Relaxed structures from a DFT study of N2 adsorbed on Ni(111)

They can include metastable forms and reference structures, such as a clean host or a free molecule. Learned potentials proposed many of the starting structures, and made any amorphous part.

A slab (N2Ni64, net moment 39.3 μB), relaxed in rev-vdW-DF2 with the first 32 atoms held:
66
Lattice="9.8909 0 0 -4.9455 8.5658 0 0 0 22.5" pbc="T T F"
Ni 0 0 6
Ni 2.473 0 6
Ni 4.946 0 6
Ni 7.418 0 6
Ni -1.236 2.141 6
Ni 1.236 2.141 6
Ni 3.709 2.141 6
Ni 6.182 2.141 6
Ni -2.473 4.283 6
Ni 0 4.283 6
Ni 2.473 4.283 6
Ni 4.946 4.283 6
Ni -3.709 6.424 6
Ni -1.236 6.424 6
Ni 1.236 6.424 6
Ni 3.709 6.424 6
Ni 0 1.428 8.019
Ni 2.473 1.428 8.019
Ni 4.946 1.428 8.019
Ni 7.418 1.428 8.019
Ni -1.236 3.569 8.019
Ni 1.236 3.569 8.019
Ni 3.709 3.569 8.019
Ni 6.182 3.569 8.019
Ni -2.473 5.71 8.019
Ni 0 5.71 8.019
Ni 2.473 5.71 8.019
Ni 4.946 5.71 8.019
Ni -3.709 7.852 8.019
Ni -1.236 7.852 8.019
Ni 1.236 7.852 8.019
Ni 3.709 7.852 8.019
Ni 1.24 0.712 10.027
Ni 3.713 0.712 10.029
Ni 6.187 0.712 10.027
Ni 2.473 2.854 10.026
Ni 4.954 2.854 10.027
Ni -1.232 4.993 10.027
Ni 1.239 4.99 10.027
Ni 3.713 4.994 10.028
Ni 6.187 4.99 10.027
Ni -2.469 7.135 10.029
Ni 0.005 7.135 10.03
Ni 2.48 7.138 10.027
Ni 4.947 7.138 10.026
Ni 8.659 0.728 10.059
Ni -0.01 2.844 10.059
Ni 7.437 2.844 10.059
Ni 1.268 2.136 12.015
Ni 3.713 2.139 12.025
Ni 6.158 2.137 12.015
Ni -2.481 4.305 12.015
Ni 0.015 4.304 12.015
Ni 2.48 4.282 12.026
Ni 4.946 4.283 12.026
Ni -3.705 6.422 12.025
Ni -1.232 6.428 12.027
Ni 1.241 6.421 12.026
Ni 3.713 6.418 12.025
Ni -4.924 8.541 12.016
Ni 2.462 8.542 12.015
Ni -2.463 8.56 12.028
Ni 0 8.56 12.027
Ni -1.232 2.139 12.21
N -1.225 2.135 14.012
N -1.222 2.134 15.129

A slab (N2Ni64, net moment 38.9 μB), relaxed in rev-vdW-DF2 with the first 32 atoms held:
66
Lattice="9.8909 0 0 -4.9455 8.5658 0 0 0 22.5" pbc="T T F"
Ni 0 0 6
Ni 2.473 0 6
Ni 4.946 0 6
Ni 7.418 0 6
Ni -1.236 2.141 6
Ni 1.236 2.141 6
Ni 3.709 2.141 6
Ni 6.182 2.141 6
Ni -2.473 4.283 6
Ni 0 4.283 6
Ni 2.473 4.283 6
Ni 4.946 4.283 6
Ni -3.709 6.424 6
Ni -1.236 6.424 6
Ni 1.236 6.424 6
Ni 3.709 6.424 6
Ni 0 1.428 8.019
Ni 2.473 1.428 8.019
Ni 4.946 1.428 8.019
Ni 7.418 1.428 8.019
Ni -1.236 3.569 8.019
Ni 1.236 3.569 8.019
Ni 3.709 3.569 8.019
Ni 6.182 3.569 8.019
Ni -2.473 5.71 8.019
Ni 0 5.71 8.019
Ni 2.473 5.71 8.019
Ni 4.946 5.71 8.019
Ni -3.709 7.852 8.019
Ni -1.236 7.852 8.019
Ni 1.236 7.852 8.019
Ni 3.709 7.852 8.019
Ni 1.243 0.709 10.026
Ni 3.714 0.711 10.03
Ni 6.184 0.71 10.029
Ni 8.656 0.709 10.026
Ni 0.004 2.853 10.031
Ni 2.48 2.852 10.026
Ni 4.95 2.867 10.046
Ni 7.42 2.852 10.027
Ni -1.233 4.997 10.027
Ni 1.241 4.998 10.026
Ni 3.716 4.996 10.036
Ni 6.183 4.996 10.037
Ni -2.481 7.129 10.047
Ni 0.005 7.138 10.029
Ni 2.488 7.129 10.049
Ni 4.949 7.133 10.035
Ni 0.003 0.034 12.009
Ni 2.479 0.003 12.027
Ni 7.418 0.004 12.026
Ni -1.233 2.14 12.028
Ni 1.242 2.138 12.028
Ni 3.71 2.135 12.027
Ni 6.189 2.135 12.026
Ni -2.439 4.264 12.012
Ni 0.004 4.281 12.028
Ni 2.446 4.264 12.01
Ni -1.228 6.421 12.027
Ni 1.233 6.423 12.026
Ni 0.003 8.564 12.029
Ni 4.951 4.262 12.092
Ni -3.688 6.43 12.095
Ni 3.699 6.43 12.098
N 4.912 5.749 13.484
N 4.937 5.727 14.632

A slab (N2Ni64, net moment 39.7 μB), relaxed in rev-vdW-DF2 with the first 32 atoms held:
66
Lattice="9.8909 0 0 -4.9455 8.5658 0 0 0 22.5" pbc="T T F"
Ni 0 0 6
Ni 2.473 0 6
Ni 4.946 0 6
Ni 7.418 0 6
Ni -1.236 2.141 6
Ni 1.236 2.141 6
Ni 3.709 2.141 6
Ni 6.182 2.141 6
Ni -2.473 4.283 6
Ni 0 4.283 6
Ni 2.473 4.283 6
Ni 4.946 4.283 6
Ni -3.709 6.424 6
Ni -1.236 6.424 6
Ni 1.236 6.424 6
Ni 3.709 6.424 6
Ni 0 1.428 8.019
Ni 2.473 1.428 8.019
Ni 4.946 1.428 8.019
Ni 7.418 1.428 8.019
Ni -1.236 3.569 8.019
Ni 1.236 3.569 8.019
Ni 3.709 3.569 8.019
Ni 6.182 3.569 8.019
Ni -2.473 5.71 8.019
Ni 0 5.71 8.019
Ni 2.473 5.71 8.019
Ni 4.946 5.71 8.019
Ni -3.709 7.852 8.019
Ni -1.236 7.852 8.019
Ni 1.236 7.852 8.019
Ni 3.709 7.852 8.019
Ni 1.24 0.712 10.033
Ni 3.712 0.712 10.032
Ni 6.185 0.712 10.033
Ni 8.658 0.712 10.032
Ni 0.003 2.853 10.033
Ni 2.476 2.854 10.032
Ni 4.949 2.853 10.033
Ni 7.421 2.853 10.033
Ni -1.233 4.995 10.033
Ni 1.24 4.995 10.033
Ni 3.712 4.995 10.032
Ni 6.185 4.995 10.033
Ni -2.469 7.136 10.033
Ni 0.003 7.136 10.032
Ni 2.476 7.136 10.032
Ni 4.949 7.136 10.033
Ni -1.233 2.139 12.029
Ni 1.239 2.14 12.03
Ni 3.711 2.14 12.028
Ni 6.185 2.14 12.032
Ni -2.47 4.282 12.03
Ni 0.003 4.281 12.03
Ni 2.476 4.281 12.03
Ni 4.948 4.282 12.03
Ni -3.706 6.423 12.03
Ni -1.233 6.423 12.03
Ni 1.239 6.423 12.03
Ni 3.712 6.423 12.03
Ni -4.943 8.564 12.03
Ni -2.47 8.564 12.03
Ni 0.002 8.564 12.027
Ni 2.476 8.563 12.029
N 6.012 1.854 15.41
N 5.306 1.208 15.954

A slab (N2Ni64, net moment 39 μB), relaxed in rev-vdW-DF2 with the first 32 atoms held:
66
Lattice="9.8909 0 0 -4.9455 8.5658 0 0 0 22.5" pbc="T T F"
Ni 0 0 6
Ni 2.473 0 6
Ni 4.946 0 6
Ni 7.418 0 6
Ni -1.236 2.141 6
Ni 1.236 2.141 6
Ni 3.709 2.141 6
Ni 6.182 2.141 6
Ni -2.473 4.283 6
Ni 0 4.283 6
Ni 2.473 4.283 6
Ni 4.946 4.283 6
Ni -3.709 6.424 6
Ni -1.236 6.424 6
Ni 1.236 6.424 6
Ni 3.709 6.424 6
Ni 0 1.428 8.019
Ni 2.473 1.428 8.019
Ni 4.946 1.428 8.019
Ni 7.418 1.428 8.019
Ni -1.236 3.569 8.019
Ni 1.236 3.569 8.019
Ni 3.709 3.569 8.019
Ni 6.182 3.569 8.019
Ni -2.473 5.71 8.019
Ni 0 5.71 8.019
Ni 2.473 5.71 8.019
Ni 4.946 5.71 8.019
Ni -3.709 7.852 8.019
Ni -1.236 7.852 8.019
Ni 1.236 7.852 8.019
Ni 3.709 7.852 8.019
Ni 1.24 0.712 10.023
Ni 3.72 0.705 10.037
Ni 8.652 0.715 10.028
Ni 2.478 2.847 10.028
Ni 4.951 2.85 10.03
Ni -0.002 2.857 10.028
Ni 7.42 2.854 10.032
Ni 1.241 4.99 10.024
Ni 3.716 4.993 10.031
Ni 6.19 4.995 10.03
Ni -2.459 7.133 10.037
Ni 0.005 7.135 10.034
Ni 2.48 7.138 10.024
Ni 4.955 7.138 10.028
Ni 6.17 0.7 10.057
Ni -1.23 5.014 10.056
Ni 2.428 0.026 12.003
Ni 9.886 0.001 12.025
Ni -1.236 2.142 12.028
Ni 1.233 2.146 12.025
Ni 3.713 2.149 12.021
Ni 6.185 2.138 12.03
Ni -2.468 4.282 12.03
Ni 0.011 4.268 12.024
Ni 2.487 4.271 12.026
Ni 4.955 4.277 12.029
Ni 1.293 6.392 11.999
Ni 3.727 6.418 12.026
Ni 6.178 6.417 12.021
Ni 2.492 8.563 12.024
Ni -1.222 6.427 12.132
Ni 0.005 8.552 12.132
N -0.617 7.499 13.637
N -0.624 7.498 14.773

A slab (N2Ni64, net moment 38.9 μB), relaxed in rev-vdW-DF2 with the first 32 atoms held:
66
Lattice="9.8909 0 0 -4.9455 8.5658 0 0 0 22.5" pbc="T T F"
Ni 0 0 6
Ni 2.473 0 6
Ni 4.946 0 6
Ni 7.418 0 6
Ni -1.236 2.141 6
Ni 1.236 2.141 6
Ni 3.709 2.141 6
Ni 6.182 2.141 6
Ni -2.473 4.283 6
Ni 0 4.283 6
Ni 2.473 4.283 6
Ni 4.946 4.283 6
Ni -3.709 6.424 6
Ni -1.236 6.424 6
Ni 1.236 6.424 6
Ni 3.709 6.424 6
Ni 0 1.428 8.019
Ni 2.473 1.428 8.019
Ni 4.946 1.428 8.019
Ni 7.418 1.428 8.019
Ni -1.236 3.569 8.019
Ni 1.236 3.569 8.019
Ni 3.709 3.569 8.019
Ni 6.182 3.569 8.019
Ni -2.473 5.71 8.019
Ni 0 5.71 8.019
Ni 2.473 5.71 8.019
Ni 4.946 5.71 8.019
Ni -3.709 7.852 8.019
Ni -1.236 7.852 8.019
Ni 1.236 7.852 8.019
Ni 3.709 7.852 8.019
Ni 1.241 0.711 10.031
Ni 3.716 0.711 10.026
Ni 6.186 0.724 10.045
Ni 8.656 0.71 10.026
Ni 0.004 2.855 10.026
Ni 2.478 2.856 10.026
Ni 4.953 2.855 10.036
Ni 7.419 2.855 10.036
Ni -1.244 4.987 10.047
Ni 1.241 4.996 10.028
Ni 3.725 4.987 10.049
Ni 6.186 4.991 10.035
Ni -2.467 7.133 10.026
Ni 0.004 7.135 10.029
Ni 2.475 7.133 10.028
Ni 4.947 7.133 10.026
Ni -1.202 2.121 12.011
Ni 1.241 2.139 12.027
Ni 3.683 2.122 12.01
Ni 0.009 4.279 12.025
Ni 2.47 4.281 12.026
Ni -1.23 6.426 12.026
Ni 1.239 6.422 12.028
Ni 3.709 6.427 12.026
Ni -3.706 6.457 12.009
Ni -4.942 8.563 12.027
Ni -2.467 8.562 12.028
Ni 0.001 8.558 12.026
Ni 2.48 8.558 12.025
Ni 6.188 2.118 12.089
Ni -2.452 4.286 12.096
Ni 4.937 4.287 12.099
N 6.162 3.605 13.485
N 6.185 3.57 14.631
